Relaxed surfaces of As2CdMg2 (Pmma)

Miller indices refer to the conventional cell with roughly a = 8.8 Å, b = 4.3 Å, c = 6.5 Å. A slab's termination, or an adsorbate's site, needn't be the most stable one. Unless it was free, the lattice is the bulk crystal's, which may come from another functional.

A (210) slab (16 As, 8 Cd and 16 Mg atoms), relaxed in r2SCAN:
40
Lattice="6.4586 0 0 0 12.2848 0 0 0 26.6617" pbc="T T F"
Cd 1.68 1.634 7.478
As 3.183 6.57 8.512
As 6.334 9.233 8.632
As 3.298 0.333 8.904
As 0.277 3.122 8.949
Cd 5.029 4.981 8.951
Cd 1.585 10.815 9.737
Mg 1.557 7.872 10.045
Mg 4.915 10.847 10.002
Mg 1.97 4.839 10.051
Mg 4.89 1.863 10.287
Mg 4.827 7.775 10.254
Mg 1.699 1.624 10.743
As 0.171 6.131 11.645
As 3.202 9.502 11.724
As 6.267 0.097 11.814
As 3.336 3.34 11.845
Mg 4.872 5.016 13.242
Cd 1.603 7.813 13.174
Mg 1.634 11.1 13.248
Mg 1.587 4.543 13.42
Mg 4.825 10.745 13.414
Cd 4.855 1.747 13.488
As 3.123 6.22 14.816
As 0.192 9.463 14.848
As 3.257 0.058 14.938
As 6.287 3.428 15.017
Mg 4.759 7.936 15.918
Mg 1.631 1.785 16.408
Mg 1.568 7.697 16.375
Mg 4.902 1.688 16.617
Mg 4.489 4.721 16.611
Mg 1.544 10.998 16.66
Cd 4.873 11.03 16.924
Cd 1.429 4.578 17.711
As 6.181 6.438 17.713
As 3.161 9.227 17.758
As 0.124 0.327 18.03
As 3.275 2.99 18.149
Cd 4.778 7.926 19.183

A (210) slab (16 As, 8 Cd and 16 Mg atoms), relaxed in r2SCAN with the first 14 atoms held:
40
Lattice="6.4586 0 0 0 12.2848 0 0 0 26.4718" pbc="T T F"
As 3.387 0.208 11.796
As 0 3.279 11.796
As 3.072 6.35 11.796
As 0 9.421 11.796
Mg 1.599 1.584 13.141
Mg 4.86 7.726 13.141
Cd 1.551 4.849 13.331
Cd 4.908 10.992 13.331
Mg 4.86 1.972 13.521
Mg 1.599 8.115 13.521
As 0 0.277 14.866
As 3.072 3.348 14.866
As 0 6.419 14.866
As 3.387 9.491 14.866
Cd 4.736 4.885 7.217
Cd 1.722 11.027 7.217
As 3.198 3.399 8.726
As 3.261 9.542 8.726
As 0.14 0.111 8.772
As 6.319 6.254 8.772
Mg 1.647 1.754 10.006
Cd 4.838 1.759 9.978
Cd 1.62 7.901 9.978
Mg 4.812 7.896 10.006
Mg 1.534 4.837 10.127
Mg 4.925 10.979 10.127
Mg 4.761 4.803 10.443
Mg 1.698 10.945 10.443
Mg 4.75 4.916 16.347
Mg 1.709 11.059 16.347
Mg 1.52 4.84 16.574
Mg 4.938 10.982 16.574
Mg 4.831 1.766 16.774
Mg 1.628 7.908 16.774
Cd 1.611 1.852 17.147
Cd 4.847 7.995 17.147
As 3.275 0.094 17.959
As 6.27 3.508 17.951
As 3.184 6.237 17.959
As 0.188 9.65 17.951

A (201) slab (12 As, 6 Cd and 12 Mg atoms), relaxed in r2SCAN:
30
Lattice="4.2941 0 0 0 15.621 0 0 0 23.8912" pbc="T T F"
Mg 2.147 1.548 7.548
Cd 0 5.522 7.658
As 0 2.902 8.15
Mg 2.147 9.188 8.141
As 0 10.724 8.059
As 2.147 14.734 8.308
As 2.147 6.637 8.395
Mg 2.147 12.205 8.758
Cd 0 0.227 9.307
Mg 2.147 4.05 9.542
Cd 0 10.743 10.755
Mg 2.147 6.91 11.016
Mg 2.147 14.567 11.177
As 2.147 12.007 11.751
As 0 0.401 11.946
As 0 8.212 11.946
As 2.147 4.416 12.14
Mg 2.147 1.857 12.714
Mg 2.147 9.513 12.875
Cd 0 5.68 13.136
Mg 2.147 12.373 14.35
Cd 0 0.576 14.585
Mg 2.147 4.219 15.133
As 2.147 9.787 15.497
As 2.147 1.69 15.583
As 0 13.521 15.741
As 0 5.7 15.832
Mg 2.147 7.236 15.75
Cd 0 10.902 16.234
Mg 2.147 14.875 16.343

A (011) slab (12 As, 6 Cd and 12 Mg atoms), relaxed in r2SCAN with the first 10 atoms held:
30
Lattice="7.7559 0 0 0 8.7841 0 0 0 23.3371" pbc="T T F"
Mg 5.521 4.664 10.766
Cd 1.71 6.588 10.81
Mg 5.521 8.512 10.766
As 6.748 2.196 11.581
As 3.001 0 11.669
As 3.001 4.392 11.669
As 7.01 6.588 11.756
Cd 4.292 2.196 12.527
Mg 0.481 0.272 12.571
Mg 0.481 4.12 12.571
As 1.418 2.196 7.631
Mg 0.106 4.605 7.625
Mg 0.106 8.571 7.625
Cd 4.474 6.588 7.841
As 5.352 0.177 8.101
As 5.352 4.215 8.101
As 1.755 6.588 8.067
Mg 2.895 0.451 8.994
Cd 6.933 2.196 9.039
Mg 2.895 3.941 8.994
Mg 3.107 4.843 14.343
Cd 6.825 6.588 14.298
Mg 3.107 8.334 14.343
As 0.65 4.569 15.236
As 0.65 8.607 15.236
As 4.246 2.196 15.27
Cd 1.528 2.196 15.496
Mg 5.896 0.213 15.712
Mg 5.896 4.179 15.712
As 4.584 6.588 15.707

A (212) slab (20 As, 10 Cd and 20 Mg atoms), relaxed in r2SCAN:
50
Lattice="10.7457 0 0 -3.8819 10.1885 0 0 0 23.5776" pbc="T T F"
As 3.855 9.267 7.051
As 7.127 5.966 7.164
As 3.808 0.839 7.251
Mg 1.238 1.177 7.413
As 0.652 3.731 7.386
Mg -1.159 5.549 7.598
Mg 6.324 1.201 7.715
Mg 4.845 6.989 7.753
Cd 1.622 8.425 7.879
Cd 3.351 3.263 7.998
Cd -2.866 7.567 9.135
Mg 6.491 4.758 9.375
Cd -0.478 2.527 9.502
As -0.084 7.421 9.462
Mg 4.639 9.911 9.473
As 3.85 5.216 9.601
As -3.456 10.119 9.597
As 7.618 2.427 9.662
Mg 1.217 5.15 9.701
Mg -0.781 10.148 9.675
As 7.586 6.389 11.629
Mg 1.157 8.444 11.648
Cd 6.657 1.073 11.714
Mg 3.14 3.405 11.671
As 0.45 3.65 11.789
As 3.882 8.745 11.789
As 4.06 0.912 11.949
Mg 8.505 3.896 11.906
Cd 4.989 6.228 11.864
Mg 6.607 9.046 11.93
Mg -0.317 2.151 13.877
As 4.027 4.874 13.916
Mg -2.201 7.341 13.903
As 7.795 2.085 13.976
As 0.475 7.371 13.981
Cd 1.378 4.774 14.076
Mg 3.125 7.578 14.104
As -2.898 10.068 14.115
Mg 5.155 2.543 14.203
Cd -0.116 9.922 14.443
Cd 8.295 4.038 15.58
Cd 6.142 9.064 15.699
Mg 6.801 0.312 15.824
Mg 5.322 6.1 15.862
Mg 2.059 1.752 15.979
As 0.248 3.57 16.192
Mg -0.338 6.124 16.165
As 7.838 6.462 16.327
As 4.519 1.335 16.414
As 3.908 8.223 16.527
